Relaxed structures: P4/nmm PrOBr(001) on Pn-3m Cu2O(110)

3 cells of PrOBr(001) on 2 of Cu2O(110), with [100] along [001]; the film is strained by +3.4% and −2.6% in the plane and −0.4% along its normal. The learned potential PET-MAD placed the film on the substrate, for up to three pairs of terminations. DFT then relaxed up to 6 Å on each side of the interface, with the rest of the substrate held and the rest of the film rigid, and the same atoms of each slab alone.

The interface (18 Br, 64 Cu, 50 O and 18 Pr atoms), relaxed in r2SCAN+rVV10:
150
Lattice="4.2398 0 0 0 11.9919 0 0 0 60.48" pbc="T T F"
Cu 1.817 3.002 7.726
Cu 1.817 8.998 7.726
O 2.245 0.005 8.408
O 0.049 3.002 8.378
O 2.245 6.001 8.408
O 0.049 8.998 8.378
Cu 3.363 1.411 8.537
Cu 3.365 4.595 8.541
Cu 3.363 7.407 8.537
Cu 3.365 10.591 8.541
Cu 1.143 0.005 9.855
Cu 1.143 6.001 9.855
Cu 0.923 2.997 10.041
Cu 0.923 8.993 10.041
O 0.05 0.005 11.355
Cu 3.24 1.518 11.398
O 2.153 3.004 11.421
Cu 3.244 4.486 11.392
O 0.05 6.001 11.355
Cu 3.24 7.514 11.398
O 2.153 9 11.421
Cu 3.244 10.482 11.392
Cu 1.06 0 12.877
Cu 1.06 2.998 12.877
Cu 1.06 5.996 12.877
Cu 1.06 8.994 12.877
O 2.12 0 14.376
Cu 3.18 1.499 14.376
O 0 2.998 14.376
Cu 3.18 4.497 14.376
O 2.12 5.996 14.376
Cu 3.18 7.495 14.376
O 0 8.994 14.376
Cu 3.18 10.493 14.376
Cu 1.06 0 15.875
Cu 1.06 2.998 15.875
Cu 1.06 5.996 15.875
Cu 1.06 8.994 15.875
O 0 0 17.373
Cu 3.18 1.499 17.373
O 2.12 2.998 17.373
Cu 3.18 4.497 17.373
O 0 5.996 17.373
Cu 3.18 7.495 17.373
O 2.12 8.994 17.373
Cu 3.18 10.493 17.373
Cu 1.06 0 18.872
Cu 1.06 2.998 18.872
Cu 1.06 5.996 18.872
Cu 1.06 8.994 18.872
O 2.12 0 20.372
Cu 3.18 1.499 20.372
O 0 2.998 20.372
Cu 3.18 4.497 20.372
O 2.12 5.996 20.372
Cu 3.18 7.495 20.372
O 0 8.994 20.372
Cu 3.18 10.493 20.372
Cu 1.06 0 21.87
Cu 1.06 2.998 21.87
Cu 1.06 5.996 21.87
Cu 1.06 8.994 21.87
O 0 0 23.369
Cu 3.18 1.499 23.369
O 2.12 2.998 23.369
Cu 3.18 4.497 23.369
O 0 5.996 23.369
Cu 3.18 7.495 23.369
O 2.12 8.994 23.369
Cu 3.18 10.493 23.369
Cu 1.06 0 24.868
Cu 1.06 2.998 24.868
Cu 1.06 5.996 24.868
Cu 1.06 8.994 24.868
Cu 3.178 7.487 26.34
Cu 3.177 10.501 26.34
O 2.118 0.013 26.361
Cu 3.205 1.5 26.358
O 0.038 2.997 26.388
Cu 3.206 4.495 26.357
O 2.12 5.983 26.36
O 4.229 8.994 26.353
Cu 0.961 6.045 27.796
Cu 0.954 11.942 27.794
Cu 1.1 2.997 27.904
Cu 1.025 8.991 27.876
Cu 3.201 1.534 29.147
Cu 3.206 4.456 29.145
O 4.16 6.039 29.34
Cu 3.062 7.521 29.255
Cu 3.062 10.456 29.253
O 4.154 11.943 29.337
O 2.145 2.997 29.398
O 2.005 8.989 29.397
Cu 1.476 0.19 30.338
Cu 1.477 5.781 30.343
Br 2.457 0.932 32.37
Br 2.454 5.017 32.368
Br 2.534 8.969 32.465
Pr 0.387 2.973 33.92
Pr 0.385 7.002 33.934
Pr 0.385 10.936 33.934
O 0.372 0.981 35.122
O 2.498 2.973 35.051
O 0.372 4.965 35.122
O 2.502 6.962 35.116
O 2.502 10.976 35.116
O 0.388 8.969 35.182
Pr 2.497 0.975 36.292
Pr 2.497 4.972 36.292
Pr 2.504 8.969 36.316
Br 0.379 2.973 37.795
Br 0.379 6.97 37.795
Br 0.379 10.968 37.795
Br 2.498 0.975 39.797
Br 2.498 4.972 39.797
Br 2.498 8.969 39.797
Pr 0.379 2.973 41.283
Pr 0.379 6.97 41.283
Pr 0.379 10.967 41.283
O 0.379 0.974 42.475
O 2.499 2.973 42.456
O 0.379 4.971 42.475
O 2.499 6.97 42.456
O 0.379 8.969 42.475
O 2.499 10.967 42.456
Pr 2.499 0.974 43.648
Pr 2.499 4.971 43.648
Pr 2.499 8.969 43.648
Br 0.379 2.973 45.135
Br 0.379 6.97 45.135
Br 0.379 10.968 45.135
Br 2.498 0.975 47.137
Br 2.498 4.972 47.137
Br 2.498 8.969 47.137
Pr 0.378 2.975 48.637
Pr 0.378 6.972 48.637
Pr 0.378 10.97 48.637
O 2.507 2.974 49.844
O 2.507 6.972 49.844
O 2.507 10.969 49.844
O 0.385 0.975 49.862
O 0.385 4.972 49.862
O 0.385 8.97 49.862
Pr 2.504 0.974 51.063
Pr 2.504 4.971 51.063
Pr 2.504 8.968 51.063
Br 0.381 2.977 52.659
Br 0.381 6.974 52.659
Br 0.381 10.971 52.659

The strained slab of P4/nmm PrOBr(001) alone (18 Br, 18 O and 18 Pr atoms), relaxed in r2SCAN+rVV10:
54
Lattice="4.2398 0 0 0 11.9919 0 0 0 33.6" pbc="T T F"
Br 2.488 0.971 6.676
Br 2.488 4.968 6.676
Br 2.489 8.966 6.676
Pr 0.368 2.97 8.272
Pr 0.368 6.967 8.272
Pr 0.368 10.964 8.272
O 2.489 2.97 9.429
O 2.489 6.967 9.429
O 2.489 10.964 9.428
O 0.369 0.971 9.477
O 0.369 4.968 9.477
O 0.369 8.966 9.477
Pr 2.489 0.971 10.639
Pr 2.489 4.968 10.639
Pr 2.488 8.966 10.639
Br 0.368 2.969 12.131
Br 0.368 6.967 12.131
Br 0.368 10.964 12.131
Br 2.488 0.971 14.133
Br 2.488 4.968 14.133
Br 2.488 8.965 14.133
Pr 0.368 2.969 15.619
Pr 0.368 6.966 15.619
Pr 0.368 10.964 15.619
O 0.368 0.97 16.811
O 2.488 2.969 16.793
O 0.368 4.968 16.811
O 2.488 6.966 16.793
O 0.368 8.965 16.811
O 2.488 10.963 16.793
Pr 2.488 0.97 17.984
Pr 2.488 4.968 17.984
Pr 2.488 8.965 17.984
Br 0.368 2.969 19.471
Br 0.368 6.967 19.471
Br 0.368 10.964 19.471
Br 2.488 0.971 21.473
Br 2.488 4.968 21.473
Br 2.488 8.965 21.473
Pr 0.368 2.971 22.973
Pr 0.368 6.969 22.973
Pr 0.368 10.966 22.973
O 0.374 0.971 24.198
O 2.497 2.97 24.18
O 0.374 4.968 24.198
O 2.497 6.968 24.18
O 0.374 8.966 24.198
O 2.497 10.965 24.18
Pr 2.494 0.97 25.399
Pr 2.494 4.967 25.399
Pr 2.494 8.964 25.399
Br 0.37 2.973 26.995
Br 0.37 6.97 26.995
Br 0.37 10.967 26.995
